Relaxed structures: β-AlIn0.5Ga0.5O3/β-Al1.25In0.5Ga0.25O3 on β-Al1.25In0.5Ga0.25O3(010)

Each layer is strained to the substrate's lattice, and an alloy is one ordered cell. In a superlattice, the layers' middles were held while the interfaces relaxed.

A superlattice of the two layers (Al31Ga11In14O84), relaxed in r2SCAN:
140
Lattice="5.796 0 0 -2.7729 12.0234 0 0 0 21.537" pbc="T T T"
O 2.738 1.849 0.01
In 2.959 4.006 0.009
O 0.142 5.818 0.079
O 4.313 0.108 1.529
Al 1.307 1.736 1.527
O 1.436 3.716 1.535
O 4.355 3.988 1.536
Ga 2.984 7.169 1.515
O -1.293 8.114 1.532
O 1.555 8.337 1.525
Al 1.707 10.296 1.531
O -1.294 11.919 1.531
Al 0.058 4.841 1.565
Al 4.34 0.998 3.063
O 0.161 1.756 3.063
O 2.74 1.861 3.066
In 2.961 4.014 3.068
O 0.141 5.774 3.082
O 2.866 6.172 3.057
In 0.088 7.976 3.06
O 0.284 10.168 3.065
O 2.852 10.275 3.066
Al -1.32 11.02 3.066
O 4.308 0.109 4.598
Al 1.302 1.742 4.598
O 1.439 3.718 4.598
O 4.353 3.993 4.598
Al 0.059 4.843 4.598
Ga 2.986 7.171 4.598
O -1.284 8.102 4.598
O 1.556 8.333 4.598
Al 1.699 10.295 4.598
O -1.294 11.924 4.598
Al 4.338 0.999 6.131
O 0.159 1.757 6.131
O 2.737 1.861 6.131
In 2.962 4.015 6.131
O 0.141 5.769 6.131
O 2.864 6.169 6.131
In 0.09 7.971 6.131
O 0.283 10.167 6.131
O 2.852 10.274 6.131
Al -1.321 11.021 6.131
Al 0.056 4.834 7.637
O 4.312 0.109 7.665
Al 1.305 1.736 7.668
O 1.436 3.713 7.663
O 4.355 3.979 7.662
Ga 2.983 7.167 7.676
O -1.294 8.113 7.658
O 1.555 8.335 7.668
Al 1.705 10.296 7.662
O -1.295 11.92 7.664
O 0.141 5.818 9.116
Al 4.34 0.997 9.201
O 0.162 1.751 9.203
O 2.736 1.848 9.186
In 2.958 4.005 9.187
O 2.875 6.164 9.217
In 0.077 7.999 9.199
O 0.283 10.177 9.203
O 2.852 10.277 9.201
Al -1.322 11.025 9.2
O 4.313 0.113 10.739
Al 1.301 1.728 10.742
O 1.476 3.683 10.735
O 4.328 3.91 10.733
Ga 0.052 4.859 10.699
O -1.298 8.11 10.735
O 1.548 8.341 10.742
Al 1.708 10.301 10.736
O -1.296 11.918 10.737
Ga 2.974 7.172 10.753
Al 4.341 0.996 12.28
O 0.165 1.746 12.281
O 2.734 1.839 12.279
In 2.957 4.001 12.275
O 0.14 5.861 12.255
O 2.881 6.162 12.29
In 0.068 8.026 12.281
O 0.284 10.188 12.277
O 2.853 10.28 12.277
Al -1.323 11.032 12.278
O 4.317 0.111 13.82
Al 1.306 1.724 13.821
O 1.475 3.682 13.819
O 4.329 3.907 13.819
Ga 0.051 4.859 13.807
Ga 2.973 7.173 13.827
O -1.305 8.126 13.821
O 1.548 8.346 13.822
Al 1.715 10.303 13.82
O -1.296 11.914 13.82
Al 4.344 0.993 15.361
O 0.169 1.743 15.361
O 2.737 1.835 15.361
In 2.956 3.997 15.361
O 0.141 5.863 15.361
O 2.882 6.161 15.361
In 0.067 8.027 15.361
O 0.286 10.188 15.361
O 2.855 10.28 15.361
Al -1.321 11.031 15.361
O 4.319 0.111 16.905
Al 1.306 1.722 16.905
O 1.475 3.679 16.905
O 4.327 3.904 16.905
Ga 0.05 4.855 16.905
Ga 2.973 7.169 16.905
O -1.304 8.12 16.905
O 1.549 8.344 16.905
Al 1.717 10.302 16.905
O -1.296 11.912 16.905
Al 4.342 0.995 18.446
O 0.166 1.745 18.446
O 2.735 1.837 18.449
O 2.88 6.158 18.44
In 0.07 8.02 18.444
O 0.285 10.186 18.449
O 2.854 10.28 18.449
Al -1.321 11.031 18.449
In 2.957 3.998 18.452
O 0.139 5.854 18.466
O 4.313 0.113 19.989
Al 1.301 1.729 19.986
O 1.477 3.682 19.995
O 4.327 3.911 19.997
Ga 0.053 4.859 20.029
Ga 2.975 7.17 19.975
O -1.295 8.106 19.992
O 1.549 8.34 19.985
Al 1.709 10.301 19.991
O -1.295 11.918 19.991
Al 4.341 0.997 21.529
O 0.164 1.75 21.528
O 2.875 6.165 21.512
In 0.079 7.999 21.528
O 0.284 10.177 21.526
O 2.853 10.278 21.527
Al -1.321 11.026 21.53
